Relaxed structures from a DFT study of CHF3 adsorbed on Ge(100)-(2×1), with one H on each dimer atom

They can include metastable forms and reference structures, such as a clean host or a free molecule. Learned potentials proposed many of the starting structures, and made any amorphous part.

A slab (CF3Ge56H25), relaxed in r2SCAN+rVV10 with the first 32 atoms held:
85
Lattice="11.3135 0 0 0 11.3135 0 0 0 28" pbc="T T F"
H 3.677 0.849 5.007
H 9.331 0.846 5
H 4.808 1.98 5.007
H 10.467 1.982 5
H 0.846 3.674 5
H 6.505 3.677 5.007
H 1.982 4.811 5
H 7.637 4.808 5.007
H 3.674 6.503 5
H 9.334 6.505 5.007
H 4.811 7.639 5
H 10.465 7.637 5.007
H 0.849 9.334 5.007
H 6.503 9.331 5
H 1.98 10.465 5.007
H 7.639 10.467 5
Ge 2.828 0 5.937
Ge 8.485 0 5.937
Ge 0 2.828 5.937
Ge 5.657 2.828 5.937
Ge 2.828 5.657 5.937
Ge 8.485 5.657 5.937
Ge 0 8.485 5.937
Ge 5.657 8.485 5.937
Ge 1.414 1.414 7.352
Ge 7.071 1.414 7.352
Ge 4.243 4.243 7.352
Ge 9.899 4.243 7.352
Ge 1.414 7.071 7.352
Ge 7.071 7.071 7.352
Ge 4.243 9.899 7.352
Ge 9.899 9.899 7.352
Ge 11.291 0.022 8.758
Ge 8.507 2.805 8.758
Ge 2.807 2.85 8.757
Ge 0.022 5.635 8.758
Ge 5.635 5.679 8.758
Ge 2.851 8.463 8.758
Ge 8.463 8.508 8.758
Ge 5.68 11.291 8.758
Ge 4.244 1.415 10.082
Ge 7.07 4.241 10.082
Ge 9.899 7.071 10.083
Ge 1.415 9.899 10.083
Ge 9.897 1.411 10.255
Ge 1.414 4.242 10.253
Ge 4.244 7.072 10.253
Ge 7.073 9.902 10.255
Ge 2.83 0 11.442
Ge 5.658 2.827 11.446
Ge 8.485 5.656 11.442
Ge 0 8.486 11.445
Ge 8.483 0.002 11.722
Ge 11.311 2.827 11.71
Ge 2.83 5.656 11.71
Ge 5.658 8.488 11.712
Ge 1.499 1.335 12.996
Ge 6.986 1.5 13.011
Ge 4.325 4.161 13
Ge 9.813 4.321 13
Ge 7.151 6.986 12.998
Ge 1.334 7.152 12.997
Ge 9.983 9.815 13.006
Ge 4.164 9.986 13.002
Ge 5.122 0.535 14.267
Ge 3.358 2.299 14.259
Ge 7.952 3.364 14.267
Ge 6.187 5.127 14.26
Ge 10.788 6.181 14.255
Ge 9.021 7.942 14.253
Ge 2.304 9.012 14.256
Ge 0.542 10.779 14.251
F 8.478 0.007 15.675
H 5.484 0.16 15.713
H 2.974 2.678 15.7
H 8.329 3.003 15.711
H 5.807 5.51 15.701
H 11.162 5.808 15.7
H 8.643 8.295 15.704
H 2.675 8.637 15.702
H 0.185 11.162 15.702
H 9.569 10.33 17.035
C 8.717 11.007 16.961
F 7.614 10.442 17.462
F 8.951 0.829 17.627

A slab (CF3Ge56H25), relaxed in r2SCAN+rVV10 with the first 32 atoms held:
85
Lattice="11.3135 0 0 0 11.3135 0 0 0 28" pbc="T T F"
H 3.677 0.849 5.007
H 9.331 0.846 5
H 4.808 1.98 5.007
H 10.467 1.982 5
H 0.846 3.674 5
H 6.505 3.677 5.007
H 1.982 4.811 5
H 7.637 4.808 5.007
H 3.674 6.503 5
H 9.334 6.505 5.007
H 4.811 7.639 5
H 10.465 7.637 5.007
H 0.849 9.334 5.007
H 6.503 9.331 5
H 1.98 10.465 5.007
H 7.639 10.467 5
Ge 2.828 0 5.937
Ge 8.485 0 5.937
Ge 0 2.828 5.937
Ge 5.657 2.828 5.937
Ge 2.828 5.657 5.937
Ge 8.485 5.657 5.937
Ge 0 8.485 5.937
Ge 5.657 8.485 5.937
Ge 1.414 1.414 7.352
Ge 7.071 1.414 7.352
Ge 4.243 4.243 7.352
Ge 9.899 4.243 7.352
Ge 1.414 7.071 7.352
Ge 7.071 7.071 7.352
Ge 4.243 9.899 7.352
Ge 9.899 9.899 7.352
Ge 11.291 0.022 8.758
Ge 8.507 2.806 8.757
Ge 2.806 2.851 8.758
Ge 0.023 5.635 8.758
Ge 5.634 5.679 8.758
Ge 2.85 8.462 8.758
Ge 8.463 8.507 8.758
Ge 5.679 11.291 8.758
Ge 4.243 1.414 10.082
Ge 7.071 4.242 10.082
Ge 9.901 7.072 10.083
Ge 1.413 9.898 10.082
Ge 9.9 1.415 10.253
Ge 1.417 4.245 10.255
Ge 4.24 7.068 10.255
Ge 7.07 9.899 10.253
Ge 5.656 2.829 11.445
Ge 8.487 5.656 11.442
Ge 0.001 8.484 11.446
Ge 2.829 11.311 11.441
Ge 8.486 -0.001 11.711
Ge 0.001 2.831 11.711
Ge 2.826 5.659 11.723
Ge 5.654 8.484 11.711
Ge 1.494 1.328 12.996
Ge 6.99 1.495 12.998
Ge 4.326 4.158 13.007
Ge 9.82 4.329 13.001
Ge 7.156 6.991 12.996
Ge 1.328 7.156 13.011
Ge 9.982 9.817 13
Ge 4.156 9.977 13
Ge 5.13 0.523 14.255
Ge 3.363 2.283 14.251
Ge 7.961 3.355 14.256
Ge 6.199 5.122 14.252
Ge 10.778 6.191 14.267
Ge 9.014 7.955 14.259
Ge 2.294 9.019 14.267
Ge 0.53 10.783 14.259
H 5.504 0.151 15.7
H 2.979 2.635 15.701
H 8.332 2.981 15.701
H 5.845 5.507 15.701
F 2.807 5.661 15.668
H 11.139 5.815 15.712
H 8.63 8.335 15.699
H 2.672 8.657 15.711
H 0.15 11.167 15.7
C 3.081 5.342 16.946
H 3.886 4.607 16.987
F 1.965 4.86 17.502
F 3.426 6.462 17.588
